Relaxed surfaces of Cs2TeBr6 (Fm-3m)

Miller indices refer to the conventional cell with roughly a = 10.8 Å. A slab's termination, or an adsorbate's site, needn't be the most stable one. Unless it was free, the lattice is the bulk crystal's, which may come from another functional.

A (111) slab (12 Br, 4 Cs and 2 Te atoms), relaxed in r2SCAN+rVV10:
18
Lattice="7.6836 0 0 -3.8418 6.6542 0 0 0 25.7905" pbc="T T F"
Br 0 2.237 8.184
Br -1.905 5.536 8.184
Br 1.905 5.536 8.184
Cs 3.842 2.218 8.374
Te 0 0 9.707
Br 1.908 1.101 11.321
Br 5.776 1.101 11.321
Cs 0 4.436 11.34
Br 3.842 4.451 11.321
Cs 0 0 14.451
Br -1.908 3.335 14.469
Br 1.908 3.335 14.469
Br 0 6.639 14.469
Te 0 4.436 16.084
Cs 3.842 2.218 17.416
Br 0 2.199 17.607
Br -1.937 5.555 17.607
Br 1.937 5.555 17.607

A (331) slab (30 Br, 10 Cs and 5 Te atoms), relaxed in r2SCAN+rVV10:
45
Lattice="7.6836 0 0 3.8418 16.7461 0 0 0 30.09" pbc="T T F"
Br 5.8 16.317 8.208
Br 9.569 16.317 8.208
Br 7.685 2.646 9.425
Cs 3.843 2.572 9.59
Te 3.843 16.735 9.978
Br 1.908 5.732 10.669
Br 5.777 5.732 10.669
Br 3.844 14.094 10.684
Cs 7.685 14.317 10.775
Br 1.901 0.456 11.94
Br 5.784 0.457 11.939
Br 3.842 8.852 11.946
Cs 7.684 8.685 12.099
Te 3.842 6.189 12.502
Cs 7.684 3.507 13.167
Br 3.843 3.553 13.166
Br 5.777 11.895 13.159
Br 9.59 11.896 13.159
Br 1.933 6.594 14.417
Br 5.752 6.595 14.417
Cs 3.842 15.026 14.385
Br 7.683 14.984 14.425
Te 7.684 12.339 15.045
Br 1.909 1.338 15.673
Br 5.774 1.337 15.673
Cs 3.842 9.653 15.705
Br 7.684 9.694 15.665
Cs 3.841 4.425 16.923
Br 7.682 4.379 16.924
Br 5.777 12.783 16.931
Br 9.59 12.783 16.931
Te 7.683 1.743 17.588
Cs 7.683 15.994 17.991
Br 3.842 15.827 18.144
Br 1.941 7.476 18.15
Br 5.741 7.475 18.151
Cs 7.682 10.361 19.315
Br 1.933 2.2 19.421
Br 5.749 2.2 19.421
Br 3.84 10.584 19.406
Te 3.841 7.943 20.112
Cs 7.683 5.36 20.5
Br 3.841 5.286 20.665
Br 5.798 8.362 21.882
Br 9.567 8.361 21.882

A (110) slab (18 Br, 6 Cs and 3 Te atoms), relaxed in r2SCAN+rVV10:
27
Lattice="7.6836 0 0 0 10.8663 0 0 0 27.9045" pbc="T T F"
Br 1.958 0 8.206
Br 5.725 0 8.206
Te 0 0 10.025
Br 0 2.723 10.107
Br 0 8.143 10.107
Cs 3.842 2.546 10.25
Cs 3.842 8.32 10.25
Br 1.899 0 12.043
Br 5.785 0 12.043
Br 1.932 5.433 12.016
Br 5.751 5.433 12.016
Cs 0 2.675 13.952
Br 3.842 2.717 13.952
Te 3.842 5.433 13.952
Br 3.842 8.149 13.952
Cs 0 8.192 13.952
Br 1.899 0 15.862
Br 5.785 0 15.862
Br 1.932 5.433 15.889
Br 5.751 5.433 15.889
Cs 3.842 2.546 17.655
Cs 3.842 8.32 17.655
Br 0 2.723 17.798
Br 0 8.143 17.798
Te 0 0 17.88
Br 1.958 0 19.699
Br 5.725 0 19.699

A (100) slab (18 Br, 6 Cs and 3 Te atoms), relaxed in r2SCAN+rVV10:
27
Lattice="7.6836 0 0 0 7.6836 0 0 0 32.6794" pbc="T T F"
Br 3.842 3.842 8.108
Cs 3.842 0 8.577
Br 1.92 1.92 10.924
Br 5.764 1.92 10.924
Te 3.842 3.842 10.862
Br 1.92 5.764 10.924
Br 5.764 5.764 10.924
Br 0 0 13.626
Cs 3.842 0 13.644
Cs 0 3.842 13.601
Br 3.842 3.842 13.567
Te 0 0 16.34
Br 1.92 1.925 16.34
Br 5.763 1.925 16.34
Br 1.92 5.759 16.34
Br 5.763 5.759 16.34
Cs 3.842 0 19.036
Br 0 0 19.053
Cs 0 3.842 19.079
Br 3.842 3.842 19.112
Br 1.92 1.92 21.756
Br 5.764 1.92 21.756
Te 3.842 3.842 21.817
Br 1.92 5.764 21.756
Br 5.764 5.764 21.756
Cs 3.842 0 24.102
Br 3.842 3.842 24.571
